Relaxed structures from a DFT study of gaseous H2NCH2CH2NH2; name: ethylenediamine

They can include metastable forms and fragments. An ion may have rearranged or come apart. Learned potentials proposed many of the starting structures.

The neutral form of the molecule with SMILES NCCN (2 C, 8 H and 2 N atoms, singlet), relaxed in ωB97X-D3(BJ):
12
pbc="F F F"
N 1.261 0.899 -0.596
C 0.46 -0.309 -0.769
C -0.885 -0.129 -0.08
N -0.688 0.031 1.364
H 1.286 1.126 0.392
H 2.214 0.751 -0.905
H 0.293 -0.479 -1.837
H 0.94 -1.218 -0.367
H -1.542 -0.971 -0.341
H -1.347 0.786 -0.46
H -1.53 0.372 1.809
H -0.462 -0.86 1.791

The cation of the molecule with SMILES NCCN (2 C, 8 H and 2 N atoms, charge +1, doublet), relaxed in ωB97X-D3(BJ):
12
pbc="F F F"
N -1.872 0.076 0.365
C -0.704 -0.589 0.272
C 0.704 0.588 -0.272
N 1.872 -0.076 -0.364
H -2.477 0.192 -0.433
H -2.14 0.553 1.212
H -0.641 -1.303 -0.544
H -0.283 -0.919 1.217
H 0.282 0.917 -1.217
H 0.641 1.304 0.542
H 2.476 -0.193 0.435
H 2.142 -0.552 -1.212

The neutral form of the molecule with SMILES [NH]CCN (2 C, 7 H and 2 N atoms, doublet), relaxed in ωB97X-D3(BJ):
11
pbc="F F F"
N -1.203 0.762 -0.907
C -0.896 -0.263 0.055
C 0.483 -0.049 0.658
N 1.489 -0.158 -0.394
H -2.14 0.569 -1.272
H -0.932 -1.25 -0.435
H -1.664 -0.285 0.845
H 0.671 -0.823 1.409
H 0.486 0.923 1.174
H 2.413 0.037 -0.028
H 1.294 0.538 -1.105

The cation of the molecule with SMILES [NH]CCN (2 C, 7 H and 2 N atoms, charge +1, singlet), relaxed in ωB97X-D3(BJ):
11
pbc="F F F"
N -1.49 -0.117 -0.431
C -0.826 0.051 0.643
C 0.668 0.101 0.567
N 1.107 -0.06 -0.802
H -2.502 -0.162 -0.462
H -0.923 -0.206 -1.286
H -1.352 0.153 1.589
H 1.046 -0.674 1.245
H 0.976 1.053 1.018
H 1.68 -0.882 -0.934
H 1.615 0.743 -1.147

The anion of the molecule with SMILES [NH]CCN (2 C, 7 H and 2 N atoms, charge -1, singlet), relaxed in ωB97X-D3(BJ):
11
pbc="F F F"
N 1.247 0.673 -0.756
C 0.804 -0.238 0.255
C -0.645 -0.641 -0.057
N -1.519 0.53 -0.24
H 2.151 1.051 -0.476
H 0.79 0.174 1.303
H 1.377 -1.199 0.351
H -0.646 -1.204 -0.998
H -1.061 -1.29 0.727
H -1.59 0.987 0.667
H -0.907 1.157 -0.775

The neutral form of the molecule with SMILES N[CH]CN (2 C, 7 H and 2 N atoms, doublet), relaxed in ωB97X-D3(BJ):
11
pbc="F F F"
N 1.403 0.828 -0.355
C 0.834 -0.441 -0.363
C -0.656 -0.491 -0.297
N -1.136 0.307 0.842
H 2.401 0.863 -0.214
H 0.9 1.476 0.238
H 1.373 -1.211 -0.905
H -0.979 -1.54 -0.27
H -1.099 -0.043 -1.201
H -2.144 0.406 0.814
H -0.896 -0.155 1.711

The anion of the molecule with SMILES N[CH]CN (2 C, 7 H and 2 N atoms, charge -1, singlet), relaxed in ωB97X-D3(BJ):
11
pbc="F F F"
N 1.309 1.056 -0.176
C 0.3 0.599 0.807
C -0.351 -0.69 0.406
N -1.422 -0.581 -0.635
H 0.867 1.565 -0.929
H 1.795 0.262 -0.621
H 0.804 0.458 1.775
H -0.801 -1.165 1.288
H 0.368 -1.436 -0.027
H -1.914 0.277 -0.381
H -0.955 -0.344 -1.507
